Relaxed structures from a DFT study of Ti(CH3CH(CH3)O) adsorbed on N/Ti-terminated TiN(100)

They can include metastable forms and reference structures, such as a clean host or a free molecule. Learned potentials proposed many of the starting structures, and made any amorphous part.

A slab (C3H7N48OTi49, net moment 1.1 μB), relaxed in rev-vdW-DF2 with the first 48 atoms held:
108
Lattice="10.7848 0 0 -4.148 9.9552 0 0 0 25" pbc="T T F"
N 0.01 0 6
Ti 2.084 0.415 6
N 4.158 0.83 6
Ti 6.232 1.244 6
N 8.306 1.659 6
Ti -0.405 2.074 6
N 1.669 2.489 6
Ti 3.743 2.904 6
N 5.817 3.318 6
Ti 7.891 3.733 6
N -0.82 4.148 6
Ti 1.254 4.563 6
N 3.328 4.978 6
Ti 5.402 5.392 6
N 7.476 5.807 6
Ti -1.234 6.222 6
N 0.84 6.637 6
Ti 2.914 7.052 6
N 4.988 7.466 6
Ti 7.062 7.881 6
N -1.649 8.296 6
Ti 0.425 8.711 6
N 2.499 9.126 6
Ti 4.573 9.54 6
Ti 0.01 0 8.115
N 2.084 0.415 8.115
Ti 4.158 0.83 8.115
N 6.232 1.244 8.115
Ti 8.306 1.659 8.115
N -0.405 2.074 8.115
Ti 1.669 2.489 8.115
N 3.743 2.904 8.115
Ti 5.817 3.318 8.115
N 7.891 3.733 8.115
Ti -0.82 4.148 8.115
N 1.254 4.563 8.115
Ti 3.328 4.978 8.115
N 5.402 5.392 8.115
Ti 7.476 5.807 8.115
N -1.234 6.222 8.115
Ti 0.84 6.637 8.115
N 2.914 7.052 8.115
Ti 4.988 7.466 8.115
N 7.062 7.881 8.115
Ti -1.649 8.296 8.115
N 0.425 8.711 8.115
Ti 2.499 9.126 8.115
N 4.573 9.54 8.115
Ti 6.225 1.244 10.219
N 8.307 1.661 10.239
Ti -0.389 2.057 10.224
Ti 3.736 2.893 10.225
N 5.818 3.32 10.239
Ti 7.892 3.729 10.21
N -0.822 4.151 10.237
Ti 1.256 4.558 10.215
N 3.329 4.979 10.238
Ti 5.401 5.392 10.212
N 7.475 5.808 10.237
Ti -1.238 6.253 10.235
N 0.839 6.641 10.238
Ti 2.908 7.052 10.213
N 4.989 7.467 10.24
Ti 7.078 7.901 10.227
Ti 0.401 8.722 10.23
N 2.497 9.125 10.242
Ti 4.584 9.546 10.219
N 0.013 0 10.253
Ti 2.087 0.399 10.325
N 4.157 0.829 10.252
N 1.669 2.484 10.252
N -1.648 8.296 10.253
Ti 8.299 1.674 12.232
Ti 5.82 3.336 12.231
Ti -0.837 4.152 12.222
Ti 3.343 4.987 12.231
Ti 7.46 5.799 12.229
Ti 0.859 6.633 12.229
Ti 4.98 7.451 12.229
Ti 2.511 9.115 12.23
Ti 4.241 0.854 12.301
Ti 1.649 2.586 12.282
Ti 6.564 9.942 12.302
N 2.084 0.424 12.378
N 6.242 1.251 12.395
N -0.424 2.089 12.371
N 3.756 2.927 12.373
N 7.889 3.735 12.382
N 1.254 4.574 12.392
N 5.401 5.395 12.386
N -1.23 6.189 12.37
N 2.916 7.054 12.383
N 7.041 7.86 12.355
Ti -1.632 8.209 12.364
N 0.451 8.702 12.355
N 4.564 9.539 12.395
Ti 2.122 0.273 14.241
O -1.667 8.389 14.559
H 8.34 5.734 14.743
H 0.011 6.205 14.777
H 7.184 6.875 15.511
C -2.609 6.408 15.601
C -0.114 6.874 15.646
H 0.645 7.668 15.602
C -1.517 7.47 15.651
H 8.194 5.79 16.512
H 0.055 6.273 16.552
H -1.642 8.054 16.586

A slab (C3H7N48OTi49, net moment 1.1 μB), relaxed in rev-vdW-DF2 with the first 48 atoms held:
108
Lattice="10.7848 0 0 -4.148 9.9552 0 0 0 25" pbc="T T F"
N 0.01 0 6
Ti 2.084 0.415 6
N 4.158 0.83 6
Ti 6.232 1.244 6
N 8.306 1.659 6
Ti -0.405 2.074 6
N 1.669 2.489 6
Ti 3.743 2.904 6
N 5.817 3.318 6
Ti 7.891 3.733 6
N -0.82 4.148 6
Ti 1.254 4.563 6
N 3.328 4.978 6
Ti 5.402 5.392 6
N 7.476 5.807 6
Ti -1.234 6.222 6
N 0.84 6.637 6
Ti 2.914 7.052 6
N 4.988 7.466 6
Ti 7.062 7.881 6
N -1.649 8.296 6
Ti 0.425 8.711 6
N 2.499 9.126 6
Ti 4.573 9.54 6
Ti 0.01 0 8.115
N 2.084 0.415 8.115
Ti 4.158 0.83 8.115
N 6.232 1.244 8.115
Ti 8.306 1.659 8.115
N -0.405 2.074 8.115
Ti 1.669 2.489 8.115
N 3.743 2.904 8.115
Ti 5.817 3.318 8.115
N 7.891 3.733 8.115
Ti -0.82 4.148 8.115
N 1.254 4.563 8.115
Ti 3.328 4.978 8.115
N 5.402 5.392 8.115
Ti 7.476 5.807 8.115
N -1.234 6.222 8.115
Ti 0.84 6.637 8.115
N 2.914 7.052 8.115
Ti 4.988 7.466 8.115
N 7.062 7.881 8.115
Ti -1.649 8.296 8.115
N 0.425 8.711 8.115
Ti 2.499 9.126 8.115
N 4.573 9.54 8.115
N 0.011 0.001 10.242
Ti 2.107 0.402 10.23
N 4.157 0.83 10.249
Ti 6.217 1.226 10.225
N 8.305 1.659 10.24
Ti -0.401 2.074 10.212
N 1.669 2.485 10.24
Ti 3.746 2.874 10.232
N 5.818 3.318 10.238
Ti 7.894 3.733 10.211
N -0.819 4.147 10.238
Ti 1.253 4.57 10.215
N 3.331 4.974 10.239
Ti 5.402 5.397 10.21
N 7.476 5.806 10.239
Ti -1.227 6.234 10.226
Ti 2.898 7.067 10.223
N 4.987 7.465 10.239
Ti 7.069 7.883 10.219
N -1.649 8.296 10.249
Ti 4.562 9.535 10.219
N 0.84 6.641 10.252
Ti 0.42 8.723 10.322
N 2.496 9.125 10.255
Ti -0.003 0.012 12.232
Ti 8.312 1.675 12.229
Ti 1.65 2.492 12.228
Ti 5.834 3.329 12.225
Ti -0.833 4.141 12.232
Ti 3.348 4.97 12.227
Ti 7.473 5.789 12.232
Ti 4.994 7.451 12.232
Ti 0.87 6.545 12.285
Ti -1.741 8.27 12.302
Ti 2.579 9.133 12.298
N 2.056 0.426 12.357
Ti 4.135 0.913 12.351
N 6.252 1.264 12.357
N -0.408 2.073 12.382
N 3.741 2.931 12.379
N 7.892 3.731 12.386
N 1.256 4.552 12.393
N 5.405 5.39 12.381
N -1.246 6.201 12.379
N 2.934 7.035 12.368
N 7.048 7.875 12.395
N 0.42 8.701 12.38
N 4.578 9.541 12.396
Ti 0.314 8.839 14.24
O 4.236 0.756 14.535
H 5.311 2.481 14.841
H 2.886 2.991 15.027
C 4.65 1.799 15.42
C 3.428 2.575 15.889
H 6.326 0.656 16.185
H 2.748 1.913 16.447
H 3.725 3.409 16.544
C 5.457 1.211 16.57
H 4.831 0.524 17.165
H 5.82 2.004 17.241

A slab (C3H7N48OTi49, net moment 1.1 μB), relaxed in rev-vdW-DF2 with the first 48 atoms held:
108
Lattice="10.7848 0 0 -4.148 9.9552 0 0 0 25" pbc="T T F"
N 0.01 0 6
Ti 2.084 0.415 6
N 4.158 0.83 6
Ti 6.232 1.244 6
N 8.306 1.659 6
Ti -0.405 2.074 6
N 1.669 2.489 6
Ti 3.743 2.904 6
N 5.817 3.318 6
Ti 7.891 3.733 6
N -0.82 4.148 6
Ti 1.254 4.563 6
N 3.328 4.978 6
Ti 5.402 5.392 6
N 7.476 5.807 6
Ti -1.234 6.222 6
N 0.84 6.637 6
Ti 2.914 7.052 6
N 4.988 7.466 6
Ti 7.062 7.881 6
N -1.649 8.296 6
Ti 0.425 8.711 6
N 2.499 9.126 6
Ti 4.573 9.54 6
Ti 0.01 0 8.115
N 2.084 0.415 8.115
Ti 4.158 0.83 8.115
N 6.232 1.244 8.115
Ti 8.306 1.659 8.115
N -0.405 2.074 8.115
Ti 1.669 2.489 8.115
N 3.743 2.904 8.115
Ti 5.817 3.318 8.115
N 7.891 3.733 8.115
Ti -0.82 4.148 8.115
N 1.254 4.563 8.115
Ti 3.328 4.978 8.115
N 5.402 5.392 8.115
Ti 7.476 5.807 8.115
N -1.234 6.222 8.115
Ti 0.84 6.637 8.115
N 2.914 7.052 8.115
Ti 4.988 7.466 8.115
N 7.062 7.881 8.115
Ti -1.649 8.296 8.115
N 0.425 8.711 8.115
Ti 2.499 9.126 8.115
N 4.573 9.54 8.115
N 0.01 0 10.249
Ti 2.076 0.413 10.219
N 4.159 0.831 10.239
Ti 6.247 1.229 10.223
Ti -0.412 2.062 10.225
N 1.669 2.49 10.239
Ti 3.744 2.899 10.21
N 5.815 3.322 10.239
Ti 7.893 3.726 10.215
N -0.82 4.149 10.238
Ti 1.252 4.563 10.211
N 3.327 4.978 10.238
Ti 5.4 5.422 10.232
N 7.476 5.811 10.239
Ti -1.238 6.222 10.212
N 0.841 6.638 10.24
Ti 2.929 7.07 10.225
N 4.989 7.466 10.249
Ti 7.039 7.894 10.23
N -1.65 8.295 10.242
Ti 0.435 8.716 10.219
N 8.305 1.655 10.252
N 2.502 9.127 10.255
Ti 4.577 9.528 10.322
Ti 4.152 0.845 12.232
Ti 1.672 2.506 12.232
Ti 5.797 3.326 12.227
Ti -0.806 4.155 12.232
Ti 3.312 4.967 12.226
Ti 7.495 5.804 12.228
Ti 0.833 6.621 12.229
Ti -1.636 8.284 12.232
Ti 0.1 0.026 12.302
Ti 8.277 1.751 12.285
Ti 2.418 9.117 12.299
N 2.098 0.421 12.395
N 6.212 1.261 12.368
N -0.393 2.095 12.378
N 3.74 2.906 12.381
N 7.89 3.744 12.393
N 1.253 4.565 12.385
N 5.405 5.365 12.379
N -1.232 6.223 12.382
N 2.894 7.031 12.357
Ti 5.011 7.384 12.351
N 7.09 7.871 12.356
N 0.419 8.71 12.395
N 4.577 9.55 12.38
Ti 4.673 9.41 14.241
O 4.921 7.542 14.536
H 3.934 5.775 14.89
H 6.379 5.36 14.983
C 4.587 6.487 15.439
C 5.857 5.764 15.864
H 2.902 7.571 16.269
H 6.534 6.46 16.384
H 5.623 4.926 16.537
C 3.805 7.049 16.62
H 4.428 7.759 17.188
H 3.496 6.245 17.305

A slab (C3H7N48OTi49, net moment 1.1 μB), relaxed in rev-vdW-DF2 with the first 48 atoms held:
108
Lattice="10.7848 0 0 -4.148 9.9552 0 0 0 25" pbc="T T F"
N 0.01 0 6
Ti 2.084 0.415 6
N 4.158 0.83 6
Ti 6.232 1.244 6
N 8.306 1.659 6
Ti -0.405 2.074 6
N 1.669 2.489 6
Ti 3.743 2.904 6
N 5.817 3.318 6
Ti 7.891 3.733 6
N -0.82 4.148 6
Ti 1.254 4.563 6
N 3.328 4.978 6
Ti 5.402 5.392 6
N 7.476 5.807 6
Ti -1.234 6.222 6
N 0.84 6.637 6
Ti 2.914 7.052 6
N 4.988 7.466 6
Ti 7.062 7.881 6
N -1.649 8.296 6
Ti 0.425 8.711 6
N 2.499 9.126 6
Ti 4.573 9.54 6
Ti 0.01 0 8.115
N 2.084 0.415 8.115
Ti 4.158 0.83 8.115
N 6.232 1.244 8.115
Ti 8.306 1.659 8.115
N -0.405 2.074 8.115
Ti 1.669 2.489 8.115
N 3.743 2.904 8.115
Ti 5.817 3.318 8.115
N 7.891 3.733 8.115
Ti -0.82 4.148 8.115
N 1.254 4.563 8.115
Ti 3.328 4.978 8.115
N 5.402 5.392 8.115
Ti 7.476 5.807 8.115
N -1.234 6.222 8.115
Ti 0.84 6.637 8.115
N 2.914 7.052 8.115
Ti 4.988 7.466 8.115
N 7.062 7.881 8.115
Ti -1.649 8.296 8.115
N 0.425 8.711 8.115
Ti 2.499 9.126 8.115
N 4.573 9.54 8.115
N 0.011 0.002 10.24
Ti 2.078 0.414 10.209
N 4.159 0.829 10.239
Ti 6.246 1.267 10.227
N 8.306 1.661 10.249
Ti -0.428 2.082 10.226
N 1.672 2.489 10.24
Ti 3.771 2.913 10.233
N 5.816 3.319 10.249
Ti 1.248 4.563 10.215
N 3.332 4.978 10.239
Ti 5.42 5.374 10.229
Ti -1.24 6.213 10.223
N 0.841 6.638 10.237
Ti 2.916 7.047 10.211
N 4.988 7.464 10.242
Ti 7.064 7.875 10.22
N -1.648 8.298 10.238
Ti 0.425 8.709 10.21
N 2.499 9.127 10.24
Ti 4.575 9.552 10.219
Ti 7.879 3.727 10.322
N -0.824 4.146 10.252
N 7.476 5.806 10.256
Ti 4.157 0.812 12.227
Ti 1.679 2.476 12.228
Ti 3.314 4.994 12.227
Ti 0.843 6.655 12.23
Ti 4.974 7.472 12.231
Ti -1.634 8.305 12.23
Ti 2.486 9.113 12.23
Ti -4.121 9.953 12.233
Ti 8.328 1.569 12.303
Ti -0.728 4.177 12.285
Ti 7.473 5.89 12.298
N 2.087 0.414 12.382
N 6.218 1.216 12.357
N -0.385 2.063 12.377
N 3.715 2.898 12.379
Ti 5.733 3.295 12.351
N 7.901 3.731 12.38
N 1.263 4.569 12.392
N 5.385 5.412 12.356
N -1.217 6.245 12.369
N 2.915 7.054 12.383
N 7.065 7.889 12.396
N 0.427 8.711 12.384
N 4.576 9.527 12.395
Ti 7.76 3.63 14.241
O 5.888 3.404 14.536
H 4.173 4.498 14.834
H 3.639 2.077 15.02
C 4.845 3.83 15.416
C 4.052 2.618 15.884
H 6.002 5.495 16.185
H 4.703 1.933 16.449
H 3.216 2.926 16.529
C 5.436 4.632 16.568
H 6.113 3.999 17.167
H 4.644 5.005 17.235

A slab (C3H7N48OTi49), relaxed in rev-vdW-DF2 with the first 48 atoms held:
108
Lattice="10.7848 0 0 -4.148 9.9552 0 0 0 25" pbc="T T F"
N 0.01 0 6
Ti 2.084 0.415 6
N 4.158 0.83 6
Ti 6.232 1.244 6
N 8.306 1.659 6
Ti -0.405 2.074 6
N 1.669 2.489 6
Ti 3.743 2.904 6
N 5.817 3.318 6
Ti 7.891 3.733 6
N -0.82 4.148 6
Ti 1.254 4.563 6
N 3.328 4.978 6
Ti 5.402 5.392 6
N 7.476 5.807 6
Ti -1.234 6.222 6
N 0.84 6.637 6
Ti 2.914 7.052 6
N 4.988 7.466 6
Ti 7.062 7.881 6
N -1.649 8.296 6
Ti 0.425 8.711 6
N 2.499 9.126 6
Ti 4.573 9.54 6
Ti 0.01 0 8.115
N 2.084 0.415 8.115
Ti 4.158 0.83 8.115
N 6.232 1.244 8.115
Ti 8.306 1.659 8.115
N -0.405 2.074 8.115
Ti 1.669 2.489 8.115
N 3.743 2.904 8.115
Ti 5.817 3.318 8.115
N 7.891 3.733 8.115
Ti -0.82 4.148 8.115
N 1.254 4.563 8.115
Ti 3.328 4.978 8.115
N 5.402 5.392 8.115
Ti 7.476 5.807 8.115
N -1.234 6.222 8.115
Ti 0.84 6.637 8.115
N 2.914 7.052 8.115
Ti 4.988 7.466 8.115
N 7.062 7.881 8.115
Ti -1.649 8.296 8.115
N 0.425 8.711 8.115
Ti 2.499 9.126 8.115
N 4.573 9.54 8.115
Ti 2.087 0.417 10.204
N 4.159 0.83 10.235
Ti 6.232 1.241 10.203
N 8.298 1.666 10.215
Ti 3.725 2.903 10.213
N 5.803 3.329 10.233
Ti 7.892 3.737 10.204
Ti 1.245 4.55 10.221
N 3.322 4.981 10.241
Ti 5.394 5.413 10.217
N 7.476 5.808 10.235
Ti -1.228 6.205 10.213
N 0.845 6.632 10.241
Ti 2.924 7.068 10.228
Ti 7.059 7.88 10.203
N -1.635 8.287 10.233
Ti 0.447 8.711 10.218
N -4.129 9.95 10.216
Ti -0.422 2.048 10.309
N 1.659 2.481 10.262
N -0.823 4.135 10.262
N 4.992 7.48 10.257
N 2.509 9.135 10.256
Ti 4.587 9.562 10.304
Ti 4.159 0.832 12.225
Ti 8.135 1.786 12.238
Ti 5.759 3.361 12.224
Ti 3.311 4.987 12.234
Ti 7.478 5.809 12.225
Ti 0.855 6.625 12.234
Ti -1.588 8.258 12.224
Ti -3.956 9.846 12.24
Ti 1.691 2.495 12.264
Ti -0.822 4.171 12.264
Ti 4.993 7.431 12.262
Ti 2.464 9.118 12.261
N 2.134 0.395 12.375
N 6.188 1.268 12.368
N 3.724 2.909 12.385
N 7.853 3.773 12.375
N 1.246 4.55 12.399
N 5.393 5.408 12.386
N -1.223 6.206 12.385
N 2.923 7.066 12.405
N 7.1 7.85 12.368
N 0.442 8.708 12.386
N -0.45 2.007 12.531
N 4.614 9.604 12.495
Ti 9.46 0.706 14.075
H 4.287 7.199 15.131
H 2.282 8.708 15.116
O 4.708 9.835 15.591
C 2.509 9.037 16.147
C 4.524 7.509 16.165
H 6.319 0.121 16.26
H 5.614 7.464 16.302
C 4.011 8.928 16.408
H 1.937 8.398 16.837
H 4.049 6.791 16.85
H 4.205 9.199 17.466
